Relaxed structures: ZrIr4Sn6

The outermost plane of Sn on both faces of a (001) film of ZrIr4Sn6 was replaced by Si, Ge or Pb. The film has 22 atoms in its cell. They relaxed, at the in-plane lattice that an earlier step gave it.

A (001) film of ZrIr4Sn6, about 10 Å thick (on the ordered crystal's own axes), relaxed in PBEsol (VASP):
22
Lattice="6.8973 0 0 0 6.8973 0 0 0 21.8814" pbc="T T F"
Sn 5.762 1.135 6.306
Sn 1.135 5.762 6.306
Ir 1.089 1.089 7.909
Ir 5.809 5.809 7.909
Sn 3.449 0 8.195
Sn 0 3.449 8.195
Zr 3.449 3.449 8.671
Ir 5.445 1.452 9.181
Ir 1.452 5.445 9.181
Sn 1.068 1.068 10.499
Sn 5.829 5.829 10.499
Sn 4.517 2.381 11.382
Sn 2.381 4.517 11.382
Ir 1.996 1.996 12.7
Ir 4.901 4.901 12.7
Zr 0 0 13.21
Sn 3.449 0 13.686
Sn 0 3.449 13.686
Ir 4.537 2.36 13.973
Ir 2.36 4.537 13.973
Sn 2.313 2.313 15.575
Sn 4.584 4.584 15.575

A (001) film of ZrIr4Sn6, about 10 Å thick (on the ordered crystal's own axes), with Si for the outermost Sn, relaxed in PBEsol (VASP):
22
Lattice="6.8973 0 0 0 6.8973 0 0 0 22.2715" pbc="T T F"
Si 5.898 0.999 6.902
Si 0.999 5.898 6.902
Ir 1.088 1.088 8.126
Ir 5.81 5.81 8.126
Sn 3.449 0 8.313
Sn 0 3.449 8.313
Zr 3.449 3.449 8.858
Ir 5.435 1.462 9.343
Ir 1.462 5.435 9.343
Sn 1.053 1.053 10.713
Sn 5.845 5.845 10.713
Sn 4.501 2.396 11.559
Sn 2.396 4.501 11.559
Ir 1.986 1.986 12.929
Ir 4.911 4.911 12.929
Zr 0 0 13.413
Sn 3.449 0 13.959
Sn 0 3.449 13.959
Ir 4.536 2.361 14.146
Ir 2.361 4.536 14.146
Si 2.45 2.45 15.369
Si 4.447 4.447 15.369

A (001) film of ZrIr4Sn6, about 10 Å thick (on the ordered crystal's own axes), with Ge for the outermost Sn, relaxed in PBEsol (VASP):
22
Lattice="6.8973 0 0 0 6.8973 0 0 0 22.2715" pbc="T T F"
Ge 5.861 1.037 6.728
Ge 1.037 5.861 6.728
Ir 1.074 1.074 8.117
Ir 5.823 5.823 8.117
Sn 3.449 0 8.339
Sn 0 3.449 8.339
Zr 3.449 3.449 8.877
Ir 5.432 1.465 9.356
Ir 1.465 5.432 9.356
Sn 1.063 1.063 10.702
Sn 5.835 5.835 10.702
Sn 4.511 2.386 11.57
Sn 2.386 4.511 11.57
Ir 1.984 1.984 12.916
Ir 4.913 4.913 12.916
Zr 0 0 13.395
Sn 3.449 0 13.933
Sn 0 3.449 13.933
Ir 4.523 2.375 14.155
Ir 2.375 4.523 14.155
Ge 2.412 2.412 15.544
Ge 4.485 4.485 15.544

A (001) film of ZrIr4Sn6, about 10 Å thick (on the ordered crystal's own axes), with Pb for the outermost Sn, relaxed in PBEsol (VASP):
22
Lattice="6.8973 0 0 0 6.8973 0 0 0 22.2715" pbc="T T F"
Pb 5.725 1.173 6.368
Pb 1.173 5.725 6.368
Ir 1.085 1.085 8.1
Ir 5.812 5.812 8.1
Sn 3.449 0 8.395
Sn 0 3.449 8.395
Zr 3.449 3.449 8.886
Ir 5.447 1.451 9.378
Ir 1.451 5.447 9.378
Sn 1.076 1.076 10.69
Sn 5.821 5.821 10.69
Sn 4.525 2.373 11.581
Sn 2.373 4.525 11.581
Ir 1.998 1.998 12.894
Ir 4.899 4.899 12.894
Zr 0 0 13.385
Sn 3.449 0 13.877
Sn 0 3.449 13.877
Ir 4.533 2.364 14.171
Ir 2.364 4.533 14.171
Pb 2.276 2.276 15.904
Pb 4.621 4.621 15.904
